Relaxed crystal structures

Sr2C3 (C2/m), relaxed in r2SCAN:
{"group": "C2/m", "cell": {"a": 5.764, "b": 5.649, "c": 5.529, "beta": 104.95}, "sites": [["Sr", "4i", 0.3142, 0, 0.7222], ["C", "2a", 0, 0, 0], ["C", "4i", 0.1733, 0, 0.2135]]}

Ba2C3 (C2/m), relaxed in r2SCAN:
{"group": "C2/m", "cell": {"a": 10.833, "b": 4.172, "c": 4.598, "beta": 95.62}, "sites": [["Ba", "4i", 0.3684, 1, 0.2788], ["C", "2a", 0, 1, 0], ["C", "4i", 0.1032, 1, 0.1835]]}

BaSrC3 (P21/m), relaxed in r2SCAN:
{"group": "P2_1/m", "cell": {"a": 10.732, "b": 4.047, "c": 4.394, "beta": 95.86}, "sites": [["Ba", "2e", 0.121, 0.25, 0.2875], ["Sr", "2e", 0.3885, 0.25, 0.7275], ["C", "2e", 0.7412, 0.25, 0.0029], ["C", "2e", 0.8474, 0.25, 0.1882], ["C", "2e", 0.6364, 0.25, 0.8109]]}

BaSrC3 (P-1), relaxed in r2SCAN:
{"group": "P-1", "cell": {"a": 5.769, "b": 8.16, "c": 4.335, "alpha": 89.99, "beta": 95.91, "gamma": 69.36}, "sites": [["Ba", "2i", 0.7417, 0.8144, 0.2988], ["Sr", "2i", 0.718, 0.3217, 0.2674], ["C", "1a", 0, 0, 0], ["C", "1c", 0, 0.5, 0], ["C", "2i", 0.2129, 0.9313, 0.1852], ["C", "2i", 0.2154, 0.4571, 0.1825]]}

Ba4Sr2C9 (C2/m), relaxed in r2SCAN:
{"group": "C2/m", "cell": {"a": 10.759, "b": 12.299, "c": 4.445, "beta": 95.78}, "sites": [["Sr", "4i", 0.3649, 0, 0.277], ["Ba", "8j", 0.3678, 0.3309, 0.2798], ["C", "2a", 0, 0, 0], ["C", "4g", 0, 0.3439, 0], ["C", "4i", 0.1059, 0, 0.1843], ["C", "8j", 0.1043, 0.343, 0.1891]]}

BaSrC3 (C2/m), relaxed in r2SCAN:
{"group": "C2/m", "cell": {"a": 10.734, "b": 4.031, "c": 8.796, "beta": 95.75}, "sites": [["Ba", "4i", 0.3695, 0, 0.385], ["Sr", "4i", 0.6371, 0, 0.1044], ["C", "4i", 0.9949, 0, 0.2291], ["C", "4i", 0.099, 0, 0.3255], ["C", "4i", 0.8871, 0, 0.1395]]}

Ba2Sr4C9 (C2/m), relaxed in r2SCAN:
{"group": "C2/m", "cell": {"a": 10.696, "b": 12.006, "c": 8.645, "beta": 95.98}, "sites": [["Sr", "4i", 0.3679, 0, 0.3807], ["Ba", "8j", 0.3671, 0.3327, 0.389], ["Sr", "4i", 0.6391, 0, 0.1045], ["Sr", "8j", 0.6355, 0.3321, 0.1069], ["C", "4i", 1.0019, 0, 0.2352], ["C", "8j", 0.994, 0.338, 0.2365], ["C", "4i", 0.1087, 0, 0.33], ["C", "8j", 0.0991, 0.3375, 0.334], ["C", "4i", 0.8936, 0, 0.1433], ["C", "8j", 0.8859, 0.3374, 0.1444]]}

Ba2Sr4C9 (C2/m), relaxed in r2SCAN:
{"group": "C2/m", "cell": {"a": 10.696, "b": 3.992, "c": 12.979, "beta": 95.95}, "sites": [["Ba", "4i", 0.3691, 0, 0.4221], ["Sr", "4i", 0.3624, 0, 0.089], ["Sr", "4i", 0.6353, 0, 0.2299], ["C", "2a", 0, 0, 0], ["C", "4i", 0.1083, 0, 0.0612], ["C", "4i", 0.9938, 0, 0.3154], ["C", "4i", 0.8856, 0, 0.2544], ["C", "4i", 0.0981, 0, 0.3812]]}

Ba2Sr4C9 (C2/m), relaxed in r2SCAN:
{"group": "C2/m", "cell": {"a": 5.933, "b": 17.369, "c": 5.597, "beta": 104.67}, "sites": [["Ba", "4i", 0.3207, 0, 0.7232], ["Sr", "8j", 0.3104, 0.3312, 0.7223], ["C", "2a", 0, 0, 0], ["C", "4g", 0, 0.3282, 0], ["C", "4i", 0.1673, 0, 0.2089], ["C", "8j", 0.1683, 0.3283, 0.2111]]}
